Relaxed point defects in ScSb3Te6 (R-3m)

Each is one defect in a periodic cell, named by the atoms that it adds and removes. Nearby atoms may have rearranged, and its site needn't be the most stable one. Unless it was free, the lattice is the bulk crystal's, which may come from another functional.

C in place of one Te atom (CSb18Sc6Te35), relaxed in HSE06:
60
Lattice="-4.2428 -2.4496 -10.3865 8.4855 4.8991 -10.3865 12.7283 -7.3487 0" pbc="T T T"
Sc 8.501 -0.035 -19.037
Sb 14.841 -3.707 -18.731
Te 14.64 -6.214 -17.195
Te 8.375 -2.331 -17.246
Te 6.453 1.098 -17.22
Te 12.685 -2.566 -17.031
Te 8.501 -4.889 -14.175
Te 14.937 -0.93 -14.043
Te 1.996 -1.25 -13.878
Te 6.399 -1.224 -13.889
Te 10.443 -1.197 -13.889
Te 8.404 2.361 -13.883
Te 12.795 -5.013 -13.85
Sb 16.23 -3.173 -13.089
C 18.184 -2.088 -13.041
Sb 8.463 -7.331 -12.623
Sb 6.372 -3.759 -12.475
Sb 10.696 -3.787 -12.459
Sb 2.086 -3.802 -12.412
Sb 12.592 -0.03 -12.282
Sc 12.678 -7.305 -12.188
Sb 4.151 -0.299 -12.223
Sc 8.428 -0.062 -12.112
Sb 6.477 3.631 -12.095
Te 10.512 -6.212 -10.466
Te 4.209 -2.497 -10.456
Te 21.149 -2.465 -10.485
Te 6.332 -6.18 -10.414
Te -0.043 -2.499 -10.404
Te 8.422 -2.492 -10.35
Te 10.558 1.237 -10.439
Te 14.821 1.158 -10.362
Te 16.706 -2.596 -10.3
Te 12.686 -2.504 -10.332
Te 2.048 1.151 -10.325
Te 6.316 1.004 -10.16
Sc 8.411 -4.979 -8.674
Sc 4.114 2.3 -8.585
Sb 10.623 -1.295 -8.516
Sb 12.652 -4.934 -8.41
Sb 14.644 -1.29 -8.37
Sb 2.093 -1.243 -8.412
Sb -2.071 -1.362 -8.329
Sb 6.369 -1.288 -8.306
Sb 4.186 -5.066 -8.193
Sb 8.363 2.342 -8.239
Te 8.474 -7.325 -6.863
Te 10.424 -3.707 -6.929
Te 6.476 -3.945 -6.788
Te 1.967 -3.799 -6.787
Te 14.817 -3.809 -6.836
Te 4.15 0.036 -6.795
Te -0.072 -0.078 -6.706
Te 8.412 -0.053 -6.632
Te 10.537 -5.755 -4.142
Te 4.21 -2.544 -3.706
Te 2.228 1.254 -3.657
Te 8.481 -2.62 -3.51
Sb 2.126 -1.229 -2.098
Sc 8.713 -5.14 -1.915

C in place of one Te atom (CSb18Sc6Te35, charge -1, atomic moments summing to 0.6 μB), loosely relaxed in HSE06:
60
Lattice="-4.2428 -2.4496 -10.3865 8.4855 4.8991 -10.3865 12.7283 -7.3487 0" pbc="T T T"
Sc 8.481 -0.001 -19.015
Sb 14.84 -3.674 -18.753
Te 8.473 -2.323 -17.237
Te 2.022 1.167 -17.218
Te 6.472 1.178 -17.246
Te 12.708 -2.441 -17.102
Te 8.498 -4.903 -14.041
Te 15.033 -1.216 -13.981
Te 6.467 -1.079 -13.986
Te 12.832 -5.065 -13.929
Te 10.517 -1.175 -13.926
Te 2.036 -1.061 -13.935
Te 8.392 2.286 -13.934
C 4.258 2.458 -13.312
Sb 15.189 -3.861 -12.56
Sb 4.256 0.388 -12.573
Sb 6.04 3.486 -12.58
Sb 8.443 -7.399 -12.404
Sb 10.713 -3.666 -12.386
Sb 2.178 -3.593 -12.383
Sb 6.347 -3.614 -12.429
Sb 12.776 -0.049 -12.435
Sc -0.002 -0.007 -12.144
Sc 8.48 -0.014 -12.146
Te 2.119 -6.097 -10.409
Te 6.352 -6.104 -10.408
Te 10.583 -6.134 -10.411
Te -0.021 -2.47 -10.409
Te 8.512 -2.467 -10.415
Te 12.772 -2.478 -10.392
Te 4.242 -2.406 -10.386
Te 10.621 1.204 -10.409
Te 8.43 4.867 -10.382
Te 16.964 -2.418 -10.336
Te 2.102 1.209 -10.335
Te 6.395 1.196 -10.336
Sc 8.483 -4.903 -8.634
Sc 4.254 2.454 -8.614
Sb -2.213 -1.28 -8.462
Sb 12.735 -4.913 -8.377
Sb 4.236 -4.815 -8.416
Sb 10.675 -1.278 -8.421
Sb 2.116 -1.219 -8.376
Sb 6.365 -1.234 -8.394
Sb 14.844 -1.228 -8.383
Sb 8.486 2.436 -8.369
Te 8.496 -7.227 -6.866
Te 14.947 -3.729 -6.86
Te 4.251 0.108 -6.868
Te 2.002 -3.736 -6.826
Te 6.471 -3.745 -6.849
Te 10.493 -3.744 -6.833
Te -0.027 -0.017 -6.727
Te 8.488 -0.028 -6.717
Te 4.248 -2.438 -3.651
Te 10.419 -6.129 -3.544
Te 8.484 -2.562 -3.529
Te 2.218 1.275 -3.541
Sb 2.052 -1.237 -2.009
Sc 8.47 -4.902 -1.752

C in place of one Te atom (CSb18Sc6Te35, charge -2), loosely relaxed in HSE06:
60
Lattice="-4.2428 -2.4496 -10.3865 8.4855 4.8991 -10.3865 12.7283 -7.3487 0" pbc="T T T"
Sc 8.492 0.001 -19.015
Sb 14.85 -3.677 -18.759
Te 8.476 -2.315 -17.237
Te 2.009 1.159 -17.229
Te 6.491 1.173 -17.248
Te 12.719 -2.439 -17.113
Te 8.5 -4.884 -14.036
Te 15.051 -1.178 -14.001
Te 6.503 -1.084 -13.998
Te 12.795 -5.096 -13.935
Te 10.551 -1.188 -13.918
Te 1.99 -1.075 -13.941
Te 8.438 2.241 -13.931
C 4.244 2.451 -13.278
Sb 15.23 -3.891 -12.566
Sb 4.246 0.443 -12.572
Sb 5.983 3.451 -12.549
Sb 8.407 -7.412 -12.43
Sb 10.72 -3.687 -12.396
Sb 2.167 -3.57 -12.397
Sb 6.353 -3.579 -12.435
Sb 12.813 -0.059 -12.443
Sc -0.029 -0.022 -12.159
Sc 8.5 -0.026 -12.159
Te 2.128 -6.099 -10.397
Te 6.354 -6.101 -10.397
Te 10.585 -6.136 -10.396
Te -0.019 -2.466 -10.399
Te 8.512 -2.463 -10.397
Te 12.771 -2.479 -10.377
Te 4.24 -2.405 -10.378
Te 10.627 1.203 -10.4
Te 8.438 4.867 -10.388
Te 16.963 -2.41 -10.339
Te 2.081 1.199 -10.321
Te 6.398 1.191 -10.332
Sc 8.488 -4.896 -8.628
Sc 4.242 2.45 -8.614
Sb -2.215 -1.283 -8.465
Sb 12.737 -4.911 -8.371
Sb 4.23 -4.808 -8.418
Sb 10.679 -1.282 -8.425
Sb 2.12 -1.219 -8.375
Sb 6.36 -1.245 -8.391
Sb 14.834 -1.224 -8.389
Sb 8.489 2.444 -8.37
Te 8.498 -7.217 -6.869
Te 14.955 -3.728 -6.852
Te 4.25 0.117 -6.858
Te 6.474 -3.751 -6.841
Te 2.002 -3.748 -6.818
Te 10.487 -3.736 -6.826
Te -0.029 -0.022 -6.723
Te 8.489 -0.019 -6.722
Te 10.403 -6.071 -3.553
Te 4.268 -2.442 -3.644
Te 8.489 -2.527 -3.522
Te 2.184 1.254 -3.546
Sb 2.031 -1.262 -2.033
Sc 8.476 -4.882 -1.771
